Relaxed surfaces of CuNiZn2 (Fm-3m)

Miller indices refer to the conventional cell with roughly a = 5.8 Å. A slab's termination, or an adsorbate's site, needn't be the most stable one. Unless it was free, the lattice is the bulk crystal's, which may come from another functional.

A (110) slab (7 Cu, 7 Ni and 14 Zn atoms), relaxed in r2SCAN:
28
Lattice="4.0775 0 0 0 5.7665 0 0 0 26.3726" pbc="T T F"
Zn 2.039 1.489 6.96
Zn 2.039 4.278 6.96
Cu 0 0 7.155
Ni 0 2.883 7.235
Ni 2.039 0 9.036
Cu 2.039 2.883 9.093
Zn 0 1.43 9.159
Zn 0 4.336 9.159
Zn 2.039 1.432 11.132
Zn 2.039 4.335 11.132
Cu 0 0 11.167
Ni 0 2.883 11.157
Ni 2.039 0 13.186
Zn 0 1.441 13.186
Cu 2.039 2.883 13.186
Zn 0 4.326 13.186
Cu 0 0 15.206
Zn 2.039 1.432 15.241
Ni 0 2.883 15.216
Zn 2.039 4.335 15.241
Zn 0 1.43 17.214
Zn 0 4.336 17.214
Ni 2.039 0 17.337
Cu 2.039 2.883 17.28
Ni 0 2.883 19.138
Cu 0 0 19.218
Zn 2.039 1.489 19.413
Zn 2.039 4.278 19.413

A (111) slab (10 Cu, 10 Ni and 20 Zn atoms), relaxed in r2SCAN:
40
Lattice="4.0775 0 0 0 7.0625 0 0 0 30.7865" pbc="T T F"
Cu 0 6.96 7.412
Zn 2.039 5.635 7.81
Zn 0 2.316 7.951
Ni 2.039 0.948 8.63
Ni 0 4.714 8.834
Zn 2.039 3.391 9.266
Zn 0 0.003 9.754
Cu 0 2.431 10.44
Cu 2.039 5.741 10.36
Zn 2.039 1.127 11.15
Zn 0 4.734 11.298
Ni 2.039 3.497 11.941
Ni 0 0.029 12.153
Zn 0 2.386 12.913
Zn 2.039 5.856 12.884
Cu 2.039 1.169 13.675
Cu 0 4.728 13.751
Zn 2.039 3.52 14.537
Zn 0 0.014 14.59
Ni 0 2.354 15.393
Ni 2.039 5.885 15.393
Zn 2.039 1.188 16.25
Zn 0 4.694 16.197
Cu 0 7.043 17.035
Cu 2.039 3.54 17.111
Zn 0 2.322 17.873
Zn 2.039 5.915 17.903
Ni 0 4.68 18.634
Ni 2.039 1.211 18.845
Zn 0 7.037 19.489
Zn 2.039 3.581 19.636
Cu 0 2.278 20.346
Cu 2.039 6.03 20.426
Zn 0 4.705 21.033
Zn 2.039 1.318 21.52
Ni 0 7.057 21.952
Ni 2.039 3.76 22.156
Zn 0 2.393 22.835
Zn 2.039 6.136 22.977
Cu 0 4.811 23.375

A (331) slab (16 Cu, 16 Ni and 32 Zn atoms), relaxed in r2SCAN:
64
Lattice="4.0775 0 0 0 17.7736 0 0 0 24.7234" pbc="T T F"
Zn 2.039 16.074 7.35
Cu 0 17.45 7.374
Zn 0 7.469 7.51
Zn 0 4.722 7.897
Ni 2.039 6.053 7.857
Zn 2.039 13.481 7.965
Ni 0 14.882 8.016
Cu 2.039 3.35 8.315
Zn 2.039 10.753 8.542
Zn 0 1.833 8.584
Cu 0 12.16 8.58
Ni 2.039 0.356 8.873
Zn 2.039 8.126 9.087
Ni 0 9.506 9.158
Zn 0 16.763 9.612
Cu 0 6.63 9.769
Cu 2.039 15.309 9.766
Zn 2.039 5.14 9.999
Ni 0 3.719 10.252
Ni 2.039 12.564 10.349
Zn 0 13.981 10.252
Zn 2.039 2.271 10.509
Cu 2.039 9.825 10.932
Zn 0 11.239 10.929
Cu 0 0.96 11.073
Zn 2.039 17.279 11.309
Zn 0 8.483 11.449
Ni 2.039 7.086 11.464
Ni 0 15.868 11.875
Zn 0 5.63 12.017
Zn 2.039 14.431 12.099
Cu 2.039 4.16 12.175
Cu 0 13.146 12.549
Zn 0 2.875 12.624
Zn 2.039 11.676 12.706
Ni 2.039 1.438 12.849
Zn 2.039 8.823 13.275
Ni 0 10.22 13.259
Zn 0 0.027 13.415
Cu 2.039 16.346 13.65
Zn 2.039 6.067 13.794
Cu 0 7.481 13.792
Zn 0 15.035 14.214
Ni 0 4.742 14.375
Zn 2.039 3.325 14.472
Ni 2.039 13.587 14.471
Zn 0 12.166 14.724
Cu 0 1.997 14.958
Cu 2.039 10.676 14.955
Zn 2.039 0.543 15.111
Ni 2.039 7.8 15.566
Zn 0 9.18 15.636
Ni 0 16.95 15.85
Cu 2.039 5.146 16.143
Zn 2.039 15.473 16.14
Zn 0 6.553 16.182
Cu 0 13.956 16.409
Ni 2.039 2.424 16.707
Zn 0 3.825 16.758
Zn 2.039 12.584 16.826
Ni 0 11.252 16.867
Zn 2.039 9.837 17.213
Cu 2.039 17.629 17.349
Zn 0 1.231 17.373

A (211) slab (9 Cu, 9 Ni and 18 Zn atoms), relaxed in r2SCAN:
36
Lattice="4.0775 0 0 0 9.9879 0 0 0 23.5567" pbc="T T F"
Zn 0 2.478 7.177
Zn 0 7.424 7.177
Cu 0 0.033 7.288
Ni 0 4.996 7.355
Zn 2.039 3.929 8.053
Cu 2.039 6.39 8.142
Zn 2.039 8.959 8.092
Ni 2.039 1.449 8.206
Ni 0 8.388 9.415
Zn 0 0.892 9.511
Cu 0 3.406 9.478
Zn 0 5.879 9.522
Zn 2.039 7.445 10.544
Cu 2.039 9.926 10.547
Zn 2.039 2.458 10.581
Ni 2.039 4.939 10.602
Zn 0 9.152 11.75
Ni 0 1.665 11.778
Zn 0 4.165 11.807
Cu 0 6.659 11.778
Zn 2.039 0.871 12.975
Cu 2.039 3.391 13.01
Zn 2.039 5.872 13.013
Ni 2.039 8.378 12.955
Zn 0 2.437 14.046
Zn 0 7.438 14.034
Ni 0 4.929 14.142
Cu 0 9.912 14.079
Ni 2.039 1.88 15.351
Cu 2.039 6.927 15.414
Zn 2.039 4.358 15.464
Zn 2.039 9.388 15.503
Ni 0 8.321 16.202
Cu 0 3.296 16.269
Zn 0 0.851 16.379
Zn 0 5.893 16.38
